Relaxed point defects in Ga5As3Te3 (Pc)

Each is one defect in a periodic cell, named by the atoms that it adds and removes. Nearby atoms may have rearranged, and its site needn't be the most stable one. Unless it was free, the lattice is the bulk crystal's, which may come from another functional.

Ga in place of one Te atom (As18Ga31Te17, charge +1), relaxed in r2SCAN+rVV10:
66
Lattice="9.3756 0 -6.6174 0 -12.2728 0 -2.3703 0 -13.2827" pbc="T T T"
Ga 6.995 -9.188 -19.879
Ga 6.961 -5.322 -19.811
As 3.509 -7.119 -17.397
As 7.017 -5.109 -17.39
Te 3.738 -11.297 -17.318
Te 6.905 -9.334 -17.254
Ga 5.866 -2.929 -16.944
Ga 2.304 -5.134 -16.555
Ga 2.382 -9.118 -16.529
Ga 5.813 -7.035 -16.495
Te 5.773 -11.325 -14.185
Te 5.756 -2.86 -14.202
As 2.327 -9.166 -14.075
As -1.168 -7.219 -14.091
As 5.853 -7.122 -14.052
As 2.344 -5.167 -14.086
Te 2.498 -1.029 -14.034
Te -1.312 -3.008 -13.897
Te -1.44 -11.602 -13.811
Ga 1.09 -11.159 -13.266
Ga 8.141 -11.115 -13.276
Ga 4.701 -9.152 -13.309
Ga 4.685 -5.128 -13.278
Ga 1.161 -7.161 -13.235
Ga 8.19 -7.132 -13.231
Ga 1.232 -3.195 -13.16
Ga -2.069 -1.222 -11.591
Te 4.602 -0.983 -10.979
As 1.171 -7.09 -10.763
As 8.219 -7.114 -10.75
As 4.72 -5.127 -10.799
As 8.193 -3.109 -10.766
Te 1.493 -11.169 -10.657
Te 4.575 -9.332 -10.665
As 1.219 -3.096 -10.726
Te 8.423 -11.248 -10.617
Ga -0.079 -1.002 -10.163
Ga 3.577 -3.129 -10.012
Ga 6.94 -1.122 -10.011
Ga 0.046 -9.088 -9.878
Ga 7.064 -9.096 -9.872
Ga 3.496 -7.046 -9.91
Ga -0.014 -5.086 -9.948
Ga 7.03 -5.124 -9.932
Te 3.395 -11.326 -7.552
As -0.019 -5.132 -7.459
Te 0.133 -0.986 -7.48
As 7.035 -9.158 -7.409
As 0.021 -9.124 -7.415
As 3.516 -7.104 -7.432
As 7.036 -5.172 -7.448
Te 3.361 -2.915 -7.385
Te 7.153 -1.06 -7.348
Ga 5.762 -11.14 -6.662
Ga 2.381 -9.136 -6.684
Ga 5.844 -7.153 -6.598
Ga 2.285 -5.172 -6.567
Ga 5.819 -3.225 -6.568
Ga -1.183 -3.13 -6.633
Te 2.173 -0.876 -4.237
As 2.337 -5.1 -4.083
As 5.816 -3.133 -4.13
Te 2.246 -9.327 -4.021
Ga 1.162 -3.052 -3.401
Ga 4.567 -1.134 -3.4
Ga 1.149 -7.06 -3.262

Ga in place of one Te atom (As18Ga31Te17, charge -1), relaxed in r2SCAN+rVV10:
66
Lattice="9.3756 0 -6.6174 0 -12.2728 0 -2.3703 0 -13.2827" pbc="T T T"
Ga 6.916 -9.441 -19.573
Te 6.95 -0.971 -17.611
Te 3.617 -11.226 -17.406
As 3.508 -7.082 -17.395
As 7.007 -5.171 -17.371
As 3.521 -3.121 -17.387
Ga 6.917 -9.23 -17.099
Ga 5.901 -3.121 -16.653
Ga 2.303 -5.118 -16.569
Ga 2.332 -9.053 -16.533
Ga 5.846 -7.173 -16.516
Te 5.974 -10.898 -14.837
As 2.349 -9.143 -14.081
As 5.859 -6.97 -14.057
As 2.31 -5.156 -14.08
As -1.263 -7.327 -13.955
Te 5.729 -2.838 -14.014
Te 2.546 -0.996 -14.03
Ga 8.155 -11.058 -13.408
Ga 4.743 -9.024 -13.423
Ga 1.036 -11.144 -13.341
Ga 1.105 -7.169 -13.236
Ga 8.191 -7.128 -13.227
Ga -2.35 -5.28 -13.208
Ga 4.622 -5.1 -13.183
Ga 1.184 -3.154 -13.223
Te 4.561 -0.96 -10.873
Te 8.31 -11.273 -10.77
Te 4.591 -9.37 -10.787
As 1.148 -7.178 -10.756
As 1.174 -3.151 -10.759
As 8.224 -3.152 -10.751
Te 1.369 -11.258 -10.715
As 8.219 -7.123 -10.739
As 4.688 -5.142 -10.732
Ga -0.027 -5.16 -9.958
Ga 3.523 -3.144 -9.98
Ga 6.935 -1.185 -10.004
Ga -0.066 -1.133 -10.049
Ga -0.128 -9.151 -9.891
Ga 7.048 -9.103 -9.878
Ga 3.467 -7.105 -9.942
Ga 7.023 -5.139 -9.905
Te 3.334 -11.281 -7.621
As 3.565 -7.128 -7.47
As 0.013 -5.144 -7.464
As 7.056 -9.173 -7.429
As 0.087 -9.081 -7.417
As 7.067 -5.164 -7.427
Te 0.169 -1.01 -7.403
Te 7.213 -1.006 -7.367
Te 3.391 -2.934 -7.342
Ga 5.712 -11.119 -6.766
Ga 2.405 -9.101 -6.643
Ga 5.878 -7.167 -6.594
Ga 2.322 -5.224 -6.574
Ga -1.163 -3.169 -6.595
Ga 5.898 -3.18 -6.562
Te 2.224 -0.985 -4.278
As 2.336 -5.205 -4.098
Te 2.22 -9.353 -4.033
Ga 1.215 -3.165 -3.383
Ga 4.602 -1.137 -3.38
Ga 1.124 -7.129 -3.143
Te 1.063 -11.339 -1.033
Te 1.051 -2.997 -0.751

Ga in place of one Te atom (As18Ga31Te17, charge -3), loosely relaxed in r2SCAN+rVV10:
66
Lattice="9.3756 0 -6.6174 0 -12.2728 0 -2.3703 0 -13.2827" pbc="T T T"
Te 6.904 -0.94 -17.536
As 3.621 -7.111 -17.397
As 7.022 -5.271 -17.391
As 3.546 -3.121 -17.41
Te 3.653 -11.238 -17.33
Ga 6.538 -10.092 -16.967
Ga 6.142 -7.596 -16.736
Ga 5.943 -3.198 -16.692
Ga 2.367 -5.151 -16.608
Ga 2.353 -9.02 -16.539
Te 5.756 -11.248 -14.165
As 5.905 -7.065 -14.176
As 2.362 -9.113 -14.076
As 2.359 -5.139 -14.113
Te 2.537 -1.007 -14.052
As -1.202 -7.22 -14.046
Te 5.75 -2.918 -14.048
Ga 1.066 -11.12 -13.331
Ga 8.175 -11.022 -13.327
Ga 4.735 -9.007 -13.333
Ga 8.181 -7.152 -13.234
Ga 1.131 -7.114 -13.249
Ga -2.313 -5.228 -13.225
Ga 4.685 -5.201 -13.236
Ga 1.201 -3.158 -13.24
Ga -2.255 -9.202 -12.708
Te 4.584 -0.926 -10.929
As 1.123 -7.171 -10.772
As 8.23 -7.099 -10.752
As 4.701 -5.129 -10.772
As 1.181 -3.116 -10.776
As 8.233 -3.126 -10.761
Te 1.344 -11.198 -10.705
Te 8.396 -11.218 -10.679
Te 4.562 -9.287 -10.708
Ga -0.523 -9.097 -10.154
Ga -0.053 -1.077 -10.077
Ga -0.018 -5.144 -9.993
Ga 3.553 -3.108 -10.041
Ga 6.963 -1.122 -10.033
Ga 3.428 -7.04 -9.923
Ga 7.03 -5.12 -9.914
Ga 7.047 -9.062 -9.821
Te 3.407 -11.251 -7.584
As 0.02 -9.076 -7.561
As 3.552 -7.094 -7.461
As 0.019 -5.144 -7.479
As 7.182 -9.12 -7.372
As 7.08 -5.157 -7.433
Te 3.42 -2.913 -7.404
Te 0.179 -0.982 -7.414
Te 7.22 -0.979 -7.384
Ga 5.791 -11.031 -6.715
Ga 2.331 -9.076 -6.71
Ga 5.877 -7.179 -6.585
Ga 2.328 -5.178 -6.594
Ga -1.135 -3.159 -6.612
Ga 5.919 -3.167 -6.588
Te 2.233 -0.972 -4.315
Te 2.231 -9.304 -4.077
As 2.381 -5.152 -4.133
Ga 1.226 -3.138 -3.387
Ga 4.601 -1.15 -3.4
Ga 1.156 -7.061 -3.201
Te 1.098 -11.194 -0.982
Te 1.066 -2.917 -0.753

Ga in place of one Te atom (As18Ga31Te17, charge -2, atomic moments summing to 0.6 μB), loosely relaxed in r2SCAN+rVV10:
66
Lattice="9.3756 0 -6.6174 0 -12.2728 0 -2.3703 0 -13.2827" pbc="T T T"
Ga 7.031 -9.051 -19.351
Te 6.934 -0.942 -17.555
As 3.613 -7.111 -17.41
As 7.021 -5.239 -17.393
As 3.535 -3.119 -17.407
Te 3.654 -11.234 -17.335
Ga 6.569 -10.183 -16.977
Ga 6.137 -7.577 -16.858
Ga 5.926 -3.175 -16.677
Ga 2.368 -5.149 -16.598
Ga 2.357 -9.019 -16.542
Te 5.795 -11.245 -14.23
As 5.921 -7.112 -14.249
As 2.368 -9.107 -14.081
As 2.359 -5.144 -14.11
As -1.2 -7.171 -14.037
Te 5.743 -2.921 -14.036
Te 2.528 -0.996 -14.046
Ga 4.744 -9.027 -13.353
Ga 1.086 -11.103 -13.313
Ga 8.182 -7.164 -13.261
Ga 4.698 -5.23 -13.28
Ga 1.138 -7.116 -13.24
Ga -2.328 -5.188 -13.222
Ga 1.205 -3.157 -13.234
Te 4.581 -0.924 -10.901
As 1.122 -7.179 -10.769
As 8.228 -7.099 -10.769
As 4.707 -5.152 -10.799
As 1.187 -3.124 -10.772
As 8.229 -3.131 -10.76
Te 1.378 -11.203 -10.693
Te 8.396 -11.222 -10.661
Te 4.59 -9.3 -10.715
Ga -0.469 -9.127 -10.127
Ga 3.558 -3.124 -10.053
Ga -0.029 -1.081 -10.064
Ga -0.018 -5.147 -9.993
Ga 6.963 -1.131 -10.023
Ga 3.431 -7.053 -9.934
Ga 7.025 -5.124 -9.92
Ga 7.067 -9.054 -9.829
Te 3.407 -11.271 -7.574
As 0.027 -9.095 -7.549
As 3.536 -7.108 -7.471
As 0.012 -5.152 -7.483
As 7.14 -9.105 -7.371
As 7.072 -5.155 -7.438
Te 3.411 -2.927 -7.394
Te 0.183 -0.992 -7.401
Te 7.222 -0.988 -7.376
Ga -1.185 -11.038 -6.693
Ga 5.792 -11.049 -6.718
Ga 2.337 -9.095 -6.709
Ga 5.848 -7.16 -6.592
Ga 2.316 -5.196 -6.594
Ga -1.139 -3.17 -6.609
Ga 5.911 -3.171 -6.585
Te 2.206 -0.927 -4.223
Te 2.228 -9.302 -4.056
As 2.385 -5.154 -4.13
Ga 1.219 -3.144 -3.388
Ga 4.603 -1.144 -3.397
Ga 1.144 -7.057 -3.208
Te 1.044 -11.132 -0.827
Te 1.074 -2.901 -0.758

Te in place of one As atom (As35Ga60Te37, charge +1), relaxed in r2SCAN+rVV10:
132
Lattice="4.7054 -12.2728 6.6493 4.7054 12.2728 6.6493 -16.4161 0 6.6014" pbc="T T T"
Te -0.092 -0.981 2.308
Te -3.316 1.023 2.614
Te -0.102 2.907 2.558
Ga 2.355 -5.117 3.337
Ga -1.117 -3.138 3.252
Ga -4.78 -1.137 3.272
Ga 2.266 -1.143 3.265
Ga 2.376 3.139 3.403
Te -8.294 0.978 5.623
Te -1.253 0.98 5.636
As -1.134 -7.117 5.809
As -4.667 -5.152 5.808
As 2.367 -5.147 5.823
As -4.655 3.131 5.838
As -1.135 5.156 5.81
As 2.382 -9.138 5.861
Te -8.308 -2.916 5.859
Te -1.275 -2.919 5.877
Te -11.517 -1.014 5.889
Te -4.485 -1.02 5.911
Te 2.532 -1.023 5.909
As 2.384 3.125 5.861
As 2.367 7.117 5.864
Ga -9.319 3.137 6.547
Ga -12.981 1.139 6.563
Ga -5.937 1.142 6.573
Ga 1.092 1.142 6.607
Ga -2.285 3.136 6.568
Ga -5.846 5.124 6.639
Ga 1.187 -7.144 6.66
Ga -2.348 -5.189 6.666
Ga 4.688 -5.204 6.67
Ga -5.824 -3.172 6.69
Ga 1.203 -3.172 6.712
Ga 1.181 5.11 6.677
Ga -2.347 7.084 6.667
Ga 4.705 7.078 6.692
Ga 1.195 9.107 6.725
Te -9.457 -0.967 8.936
Te -2.423 -0.975 8.949
Te 4.554 -0.989 8.89
Te -2.42 11.294 8.943
As -5.827 -7.133 9.116
As 1.195 -7.123 9.143
As -9.335 -5.161 9.101
As -2.305 -5.16 9.122
As 4.697 -5.166 9.134
As -12.86 -3.126 9.135
As -12.868 5.113 9.109
As -5.816 5.14 9.124
As -9.304 7.075 9.098
As -2.299 7.114 9.123
As 4.735 7.115 9.147
Te -2.43 -9.363 9.188
As -5.816 -3.132 9.15
As 1.205 -3.128 9.171
Te -12.691 1.006 9.207
Te -5.637 1.026 9.214
Te 1.39 1.018 9.245
Te -9.469 2.912 9.176
Te -2.428 2.911 9.194
Te 4.611 2.917 9.211
As 1.204 5.148 9.154
As -5.811 9.139 9.156
As 1.216 9.148 9.18
Ga -10.485 -3.138 9.83
Ga -7.006 -5.136 9.929
Ga -3.443 -3.138 9.872
Ga 3.566 -3.139 9.911
Ga -7.089 -1.128 9.858
Ga -0.074 -1.135 9.918
Ga -3.438 9.135 9.88
Ga -6.99 -9.106 10.008
Ga 0.043 -9.1 10.032
Ga -10.549 -7.086 9.959
Ga -3.507 -7.095 9.977
Ga 3.506 -7.108 10.005
Ga 0.014 -5.125 9.974
Ga 6.808 -0.901 10.022
Ga -6.985 3.168 10.009
Ga 0.049 3.166 10.028
Ga -10.545 5.172 9.979
Ga -3.498 5.178 9.981
Ga 3.525 5.182 10.005
Ga -6.982 7.131 9.961
Ga 0.02 7.149 9.975
Ga 6.963 -5.287 10.058
Ga 7.085 3.203 10.053
Te -10.629 -11.29 12.255
Te -10.638 0.973 12.253
Te -3.591 0.973 12.276
Te 3.459 0.978 12.285
As -10.512 -7.123 12.417
As -3.463 -7.122 12.435
As -6.98 -5.186 12.416
As -10.508 5.152 12.43
As -3.464 5.155 12.436
As -6.997 7.122 12.444
As -6.988 -9.147 12.47
As 0.039 -5.15 12.457
Te -10.669 -2.921 12.467
Te -3.595 -2.917 12.503
Te 3.429 -2.907 12.529
Te -6.8 -0.995 12.514
As -6.988 3.133 12.471
As 0.049 3.125 12.484
Te -10.64 9.365 12.522
Te 0.218 -1.019 12.559
Te 7.258 -0.999 12.613
Ga -8.155 -3.166 13.098
Ga -11.663 -9.136 13.185
Ga -1.233 1.14 13.232
Ga -8.289 1.155 13.204
Ga -11.662 3.135 13.186
Ga -4.612 3.139 13.192
Ga 2.42 3.136 13.211
Ga -8.196 -7.16 13.267
Ga -4.655 -5.181 13.283
Ga -1.114 -3.172 13.346
Ga 5.789 1.168 13.285
Ga -8.183 5.127 13.275
Ga -1.142 5.121 13.283
Ga -4.67 7.086 13.293
Ga -8.141 9.107 13.333
Te -4.714 -0.96 15.572
Te -8.159 -3.097 15.791
Te -4.769 2.919 15.818
As -8.166 5.166 15.76
Te -0.923 1.027 15.873
Te -7.982 1.053 15.861
Ga -2.357 -1.128 16.543
Ga -5.553 -3.138 16.587

As in place of one Te atom (As37Ga60Te35, charge -1), relaxed in r2SCAN+rVV10:
132
Lattice="4.7054 -12.2728 6.6493 4.7054 12.2728 6.6493 -16.4161 0 6.6014" pbc="T T T"
Te -0.092 -0.961 2.331
Te -3.289 1.03 2.598
As -0.145 2.893 2.582
Ga -1.108 -3.13 3.242
Ga 2.353 -5.125 3.347
Ga -4.759 -1.121 3.252
Ga 2.271 -1.122 3.274
Ga 2.147 3.172 3.312
Te -8.295 0.982 5.626
Te -1.258 0.98 5.641
As -1.127 -7.117 5.81
As 2.381 -5.155 5.833
As -4.667 -5.149 5.812
As -4.65 3.133 5.838
As 2.364 3.138 5.805
As -1.125 5.151 5.759
As 2.368 7.119 5.822
As 2.422 -9.139 5.887
Te -8.308 -2.928 5.862
Te -1.265 -2.925 5.876
Te -11.537 -1.014 5.898
Te -4.491 -1.018 5.905
Te 2.546 -1.014 5.924
Ga -9.335 3.14 6.549
Ga -13.009 1.141 6.585
Ga -5.938 1.147 6.579
Ga 1.097 1.164 6.587
Ga -2.267 3.152 6.552
Ga -5.852 5.125 6.639
Ga -2.332 7.06 6.646
Ga 1.197 -7.16 6.672
Ga -2.341 -5.191 6.668
Ga 4.712 -5.197 6.695
Ga -5.825 -3.169 6.699
Ga 1.222 -3.173 6.71
Ga 1.179 5.114 6.651
Ga 4.689 7.088 6.681
Ga 1.219 9.103 6.707
Ga 4.764 -9.136 6.826
Te -9.472 -0.981 8.938
Te -2.424 -0.981 8.96
Te 4.615 -0.988 8.976
Te -2.422 11.293 8.962
As -5.835 -7.124 9.131
As -9.35 -5.166 9.123
As -2.292 -5.161 9.127
As -12.868 -3.125 9.144
As -12.913 5.119 9.123
As -5.836 5.151 9.128
As 1.207 5.155 9.141
As -9.356 7.106 9.118
As -2.299 7.112 9.112
As 4.736 7.116 9.141
Te -2.425 -9.351 9.193
As 1.253 -7.126 9.154
As 4.725 -5.189 9.15
As -5.824 -3.127 9.16
As 1.217 -3.132 9.173
Te -5.658 1.023 9.226
Te 1.386 1.02 9.238
Te -12.745 1.059 9.222
Te -9.483 2.919 9.178
Te -2.431 2.928 9.186
Te 4.608 2.925 9.204
As -5.825 9.144 9.16
As 1.219 9.147 9.171
Ga 3.638 -7.256 9.921
Ga 3.596 -3.165 9.891
Ga -10.495 -3.141 9.874
Ga -3.447 -3.144 9.882
Ga -7.118 -1.137 9.9
Ga -0.065 -1.141 9.911
Ga 6.971 -1.14 9.934
Ga -3.446 9.129 9.877
Ga -7.001 -9.101 10.023
Ga 0.067 -9.089 10.021
Ga -10.567 -7.095 10.002
Ga -3.509 -7.087 9.985
Ga -7.02 -5.125 9.962
Ga 0.042 -5.145 9.97
Ga 7.053 -5.136 9.976
Ga -7.004 3.174 10.014
Ga 0.052 3.175 10.026
Ga -10.593 5.179 9.969
Ga -3.511 5.19 9.983
Ga 3.526 5.186 10.004
Ga -7.026 7.145 9.959
Ga 0.022 7.15 9.972
Ga 7.088 3.173 10.077
Te -10.65 -11.24 12.277
Te -10.639 0.987 12.252
Te -3.59 0.979 12.272
Te 3.454 0.977 12.298
As -3.474 -7.116 12.444
As -7.006 -5.152 12.447
As -10.517 5.156 12.427
As -3.473 5.158 12.442
As -7.006 7.12 12.446
As -7.004 -9.142 12.483
As -10.533 -7.15 12.454
As 0.041 -5.152 12.459
Te -10.644 -2.916 12.5
Te -3.601 -2.926 12.514
Te 3.437 -2.929 12.523
Te -6.831 -1.011 12.542
As -6.995 3.128 12.476
As 0.048 3.132 12.489
Te -10.648 9.362 12.501
Te 0.214 -1.019 12.559
Te 7.261 -1.013 12.577
Ga -8.294 1.144 13.228
Ga -1.237 1.143 13.233
Ga -11.693 3.144 13.165
Ga -4.62 3.138 13.203
Ga 2.425 3.139 13.212
Ga -8.208 -7.141 13.29
Ga -4.688 -5.189 13.308
Ga -8.162 -3.17 13.333
Ga -1.118 -3.175 13.348
Ga 5.813 1.164 13.251
Ga -8.195 5.123 13.282
Ga -1.148 5.127 13.293
Ga -4.687 7.082 13.313
Ga -8.164 9.104 13.333
Te -4.758 -0.982 15.593
As -8.162 -3.129 15.793
Te -4.775 2.918 15.828
As -8.175 5.149 15.767
Te -7.99 1.023 15.867
Te -0.949 1.023 15.878
Ga -5.791 -3.14 16.521
Ga -2.406 -1.138 16.556
